Relaxed structures from a DFT study of Ru(CH3) adsorbed on Ru(0001)

They can include metastable forms and reference structures, such as a clean host or a free molecule. Learned potentials proposed many of the starting structures, and made any amorphous part.

A slab (CH3Ru65), relaxed in rev-vdW-DF2 with the first 32 atoms held:
69
Lattice="10.8425 0 0 -5.4212 9.3898 0 0 0 22.5" pbc="T T F"
Ru 0 1.565 6
Ru 2.711 1.565 6
Ru 5.421 1.565 6
Ru 8.132 1.565 6
Ru -1.355 3.912 6
Ru 1.355 3.912 6
Ru 4.066 3.912 6
Ru 6.777 3.912 6
Ru -2.711 6.26 6
Ru 0 6.26 6
Ru 2.711 6.26 6
Ru 5.421 6.26 6
Ru -4.066 8.607 6
Ru -1.355 8.607 6
Ru 1.355 8.607 6
Ru 4.066 8.607 6
Ru 1.355 0.783 8.138
Ru 4.066 0.783 8.138
Ru 6.777 0.783 8.138
Ru 9.487 0.783 8.138
Ru 0 3.13 8.138
Ru 2.711 3.13 8.138
Ru 5.421 3.13 8.138
Ru 8.132 3.13 8.138
Ru -1.355 5.477 8.138
Ru 1.355 5.477 8.138
Ru 4.066 5.477 8.138
Ru 6.777 5.477 8.138
Ru -2.711 7.825 8.138
Ru 0 7.825 8.138
Ru 2.711 7.825 8.138
Ru 5.421 7.825 8.138
Ru 0.003 1.565 10.266
Ru 2.718 1.562 10.266
Ru 5.425 1.562 10.264
Ru 8.138 1.562 10.271
Ru -1.351 3.911 10.262
Ru 1.366 3.913 10.278
Ru 4.066 3.912 10.279
Ru 6.781 3.91 10.264
Ru 2.715 6.25 10.278
Ru -2.708 6.256 10.266
Ru 0.007 6.256 10.265
Ru 5.428 6.255 10.266
Ru -4.063 8.606 10.265
Ru -1.35 8.607 10.266
Ru 1.359 8.604 10.262
Ru 4.067 8.605 10.266
Ru 1.353 0.783 12.334
Ru 4.068 0.779 12.336
Ru 0.018 3.143 12.34
Ru 2.712 3.121 12.332
Ru 5.412 3.135 12.341
Ru -1.357 5.48 12.333
Ru 1.354 5.478 12.334
Ru 4.074 5.481 12.332
Ru 6.781 5.478 12.336
Ru -2.708 7.823 12.325
Ru -0.003 7.825 12.333
Ru 2.708 7.803 12.34
Ru 5.42 7.827 12.334
Ru 6.668 0.713 12.388
Ru 9.596 0.72 12.387
Ru 8.137 3.259 12.388
Ru 8.135 1.563 14.078
C 8.172 1.542 16.123
H 8.222 0.494 16.46
H 7.249 2.022 16.486
H 9.059 2.101 16.462

A slab (CH3Ru65), relaxed in rev-vdW-DF2 with the first 32 atoms held:
69
Lattice="10.8425 0 0 -5.4212 9.3898 0 0 0 22.5" pbc="T T F"
Ru 0 1.565 6
Ru 2.711 1.565 6
Ru 5.421 1.565 6
Ru 8.132 1.565 6
Ru -1.355 3.912 6
Ru 1.355 3.912 6
Ru 4.066 3.912 6
Ru 6.777 3.912 6
Ru -2.711 6.26 6
Ru 0 6.26 6
Ru 2.711 6.26 6
Ru 5.421 6.26 6
Ru -4.066 8.607 6
Ru -1.355 8.607 6
Ru 1.355 8.607 6
Ru 4.066 8.607 6
Ru 1.355 0.783 8.138
Ru 4.066 0.783 8.138
Ru 6.777 0.783 8.138
Ru 9.487 0.783 8.138
Ru 0 3.13 8.138
Ru 2.711 3.13 8.138
Ru 5.421 3.13 8.138
Ru 8.132 3.13 8.138
Ru -1.355 5.477 8.138
Ru 1.355 5.477 8.138
Ru 4.066 5.477 8.138
Ru 6.777 5.477 8.138
Ru -2.711 7.825 8.138
Ru 0 7.825 8.138
Ru 2.711 7.825 8.138
Ru 5.421 7.825 8.138
Ru 0.007 1.561 10.265
Ru 2.715 1.555 10.278
Ru 5.428 1.56 10.266
Ru 8.135 1.561 10.266
Ru -1.35 3.912 10.266
Ru 1.359 3.909 10.261
Ru 4.067 3.91 10.266
Ru 6.779 3.911 10.265
Ru -2.703 6.257 10.266
Ru 0.004 6.257 10.264
Ru 2.717 6.257 10.271
Ru 5.424 6.26 10.266
Ru -4.055 8.608 10.278
Ru -1.355 8.607 10.279
Ru 1.36 8.605 10.264
Ru 4.071 8.605 10.262
Ru 1.354 0.783 12.334
Ru 4.074 0.786 12.332
Ru 6.781 0.783 12.336
Ru 9.486 0.786 12.333
Ru -0.003 3.13 12.333
Ru 2.708 3.108 12.34
Ru 5.42 3.132 12.334
Ru 8.135 3.128 12.325
Ru -1.353 5.473 12.336
Ru 6.774 5.478 12.334
Ru -2.71 7.816 12.332
Ru -0.009 7.83 12.341
Ru 5.439 7.837 12.34
Ru 1.247 5.408 12.388
Ru 4.174 5.415 12.387
Ru 2.716 7.954 12.388
Ru 2.714 6.258 14.077
C 2.751 6.237 16.122
H 2.772 5.188 16.46
H 1.842 6.743 16.486
H 3.654 6.771 16.461
